Relaxed structures from a DFT study of a free-standing (100) film of 8 cation layers cut from tetragonal (P42/nmc) HfO2; indexed on a 3.6 × 3.6 × 5.2 Å cell, with 3 × (O replaced by NH) on each face per 37 Å² cell

They can include metastable forms, forms that only their symmetry keeps from distorting, and reference structures, such as a clean host or a free molecule. Many lattices were held, and may come from another functional. Learned potentials proposed many of the starting structures, and made any amorphous part.

A film (6 H, 16 Hf, 6 N and 26 O atoms), relaxed in r2SCAN+rVV10:
54
Lattice="5.1571 0 0 0 7.1306 0 0 0 30.4" pbc="T T F"
H 2.854 5.362 7.001
H 0.213 1.757 7.845
H 4.215 5.36 7.898
N 3.195 5.349 7.964
N 0.937 1.748 8.559
O 3.383 1.736 8.91
Hf 2.149 0.008 9.127
Hf 2.247 3.546 9.12
O 0.952 5.352 9.067
Hf 4.784 1.822 10.38
N 3.655 3.764 10.563
O 3.62 6.893 10.559
O 1.042 0.214 10.814
O 1.06 3.349 10.804
Hf 5.131 5.302 10.902
O 1.507 5.345 12.339
O 4.159 1.684 12.365
Hf 2.599 3.563 12.461
Hf 2.598 0.015 12.568
O 4.05 5.38 12.658
O 1.68 1.787 12.841
Hf 0.019 1.765 14.228
O 3.622 0.063 14.327
O 3.67 3.478 14.27
O 1.044 3.641 14.266
O 1.073 7.055 14.323
Hf 5.129 5.366 14.424
Hf 2.584 3.535 15.975
O 4.092 1.707 16.073
O 1.484 1.846 16.076
O 1.512 5.26 16.133
O 4.043 5.422 16.129
Hf 2.537 0.004 16.172
O 0.877 7.114 17.559
O 3.663 3.521 17.742
Hf 5.116 1.756 17.831
Hf 5.113 5.338 17.939
O 3.555 0.085 18.035
O 1.049 3.556 18.06
Hf 2.582 3.599 19.497
O 1.514 1.557 19.586
O 1.495 5.551 19.596
O 4.093 2.008 19.839
N 4.058 5.136 19.837
Hf 2.929 7.078 20.019
Hf 0.406 1.762 21.273
O 1.604 3.549 21.333
Hf 0.309 5.355 21.28
O 4.329 0.035 21.49
N 1.618 0.023 21.84
N 4.519 3.553 22.436
H 3.5 3.542 22.505
H 2.342 0.014 22.554
H 4.863 3.538 23.399

A film (6 H, 16 Hf, 6 N and 26 O atoms), relaxed in r2SCAN+rVV10:
54
Lattice="5.1571 0 0 0 7.1306 0 0 0 30.4" pbc="T T F"
H 2.854 5.369 7.01
H 0.216 1.761 7.855
H 4.217 5.366 7.903
N 3.197 5.355 7.973
N 0.942 1.753 8.568
O 3.387 1.744 8.919
Hf 2.154 0.014 9.136
Hf 2.251 3.553 9.129
O 0.955 5.36 9.075
Hf 4.788 1.828 10.389
N 3.658 3.771 10.573
O 3.624 6.9 10.566
O 1.046 0.219 10.825
O 1.062 3.358 10.81
Hf 5.133 5.31 10.91
O 4.161 1.687 12.373
O 1.505 5.348 12.354
Hf 2.605 3.572 12.469
Hf 2.597 0.024 12.584
O 4.05 5.395 12.665
O 1.682 1.801 12.843
Hf 0.025 1.774 14.231
O 3.626 0.076 14.342
O 3.673 3.487 14.274
O 1.049 3.645 14.29
O 1.074 7.066 14.312
Hf 5.141 5.37 14.423
Hf 2.595 3.547 15.991
O 4.111 1.731 16.082
O 1.506 1.842 16.08
O 1.533 5.287 16.129
O 4.063 5.415 16.132
Hf 2.555 0.013 16.184
O 0.902 7.127 17.596
Hf 5.139 1.768 17.827
O 3.662 3.531 17.772
Hf 5.124 5.359 17.94
O 3.571 0.074 18.032
O 1.053 3.571 18.023
Hf 2.549 3.615 19.5
O 1.584 1.635 19.578
O 1.533 5.51 19.585
O 4.154 1.965 19.825
N 4.091 5.184 19.845
Hf 2.923 7.085 20.024
Hf 0.385 1.763 21.268
Hf 0.285 5.371 21.299
O 1.593 3.555 21.361
O 1.524 0.017 21.569
N 4.222 0.049 21.798
N 4.502 3.557 22.432
H 3.457 0.072 22.468
H 3.484 3.544 22.519
H 4.858 3.535 23.39

A film (6 H, 16 Hf, 6 N and 26 O atoms), relaxed in r2SCAN+rVV10:
54
Lattice="5.1571 0 0 0 7.1306 0 0 0 30.5" pbc="T T F"
H 3.17 1.667 6.994
H 0.516 5.198 7.8
H 4.521 1.74 7.901
N 3.501 1.733 7.958
N 1.274 5.211 8.479
O 3.696 5.301 8.991
O 1.249 1.757 9.052
Hf 2.524 3.491 9.084
Hf 2.447 7.011 9.137
O 3.986 3.171 10.44
Hf 0.01 5.26 10.386
O 3.936 0.19 10.616
O 1.428 3.734 10.838
N 1.342 6.805 10.796
Hf 0.334 1.647 10.898
O 1.886 1.693 12.216
O 4.291 5.115 12.252
Hf 2.855 3.508 12.548
Hf 2.846 7.059 12.472
O 4.358 1.937 12.67
O 1.879 5.342 12.984
O 1.435 3.255 14.136
O 4.169 6.953 14.101
Hf 0.235 5.325 14.165
O 1.495 0.215 14.463
Hf 0.036 1.703 14.538
O 3.995 3.733 14.474
O 3.744 1.611 16.026
Hf 2.545 3.642 15.962
O 1.088 5.13 16.037
Hf 2.346 0.019 16.335
O 1.146 2.09 16.364
O 3.57 5.522 16.399
O 0.702 0.003 17.516
O 3.38 3.408 17.83
Hf 4.883 1.837 17.952
Hf 4.892 5.417 18.029
O 3.447 0.23 18.248
O 0.695 3.653 18.284
Hf 2.247 3.699 19.602
O 1.151 1.612 19.662
N 1.239 5.672 19.704
O 3.802 5.155 19.885
Hf 2.57 0.087 20.114
O 3.751 2.175 20.061
Hf 0.056 1.855 21.416
O 1.331 3.589 21.448
Hf 0.134 5.466 21.364
O 4.041 0.045 21.509
N 1.306 0.135 22.021
N 4.236 3.615 22.541
H 3.215 3.609 22.598
H 2.063 0.149 22.701
H 4.566 3.681 23.506

A film (6 H, 16 Hf, 6 N and 26 O atoms), relaxed in r2SCAN+rVV10:
54
Lattice="5.1571 0 0 0 7.1306 0 0 0 31.1" pbc="T T F"
H 2.287 2.175 6.992
H 0.919 2.153 7.877
H 4.841 5.674 7.912
N 1.938 2.166 7.951
N 4.079 5.67 8.586
O 1.649 5.528 9.07
Hf 2.855 0.289 9.2
O 4.092 2.077 9.185
Hf 2.879 3.884 9.173
O 1.137 0.57 10.183
Hf 0.194 5.764 10.484
O 1.511 3.393 10.678
O 4.045 4.083 10.873
N 3.854 0.088 11.023
Hf 5.044 1.987 10.996
O 1.498 5.708 12.058
Hf 2.465 3.817 12.51
O 1.273 1.613 12.684
O 3.843 2.208 12.713
Hf 2.735 0.073 12.824
O 3.671 5.293 13.294
O 1.076 3.855 13.964
Hf 0.144 1.899 14.404
O 3.878 0.351 14.589
O 1.282 6.871 14.585
Hf 5.023 5.326 14.809
O 4.089 3.377 15.214
O 1.511 1.969 15.886
Hf 2.444 0.02 16.292
O 1.297 4.995 16.513
O 3.857 5.603 16.514
Hf 2.722 3.448 16.695
O 3.655 1.492 17.135
O 1.092 0.053 17.807
Hf 0.156 5.273 18.277
O 1.265 3.136 18.387
O 3.851 3.732 18.415
Hf 5.043 1.529 18.589
O 4.074 6.769 19.039
Hf 2.466 3.359 20.103
N 1.277 5.258 20.075
O 1.467 1.263 20.229
O 4.091 1.953 20.423
Hf 2.773 6.712 20.615
O 3.718 4.778 20.913
Hf 0.301 1.461 21.928
O 1.513 3.271 21.914
Hf 0.277 5.056 21.9
O 4.226 6.951 22.031
N 1.5 6.803 22.514
N 4.517 3.18 23.149
H 3.499 3.193 23.223
H 2.263 6.798 23.187
H 4.867 3.173 24.108
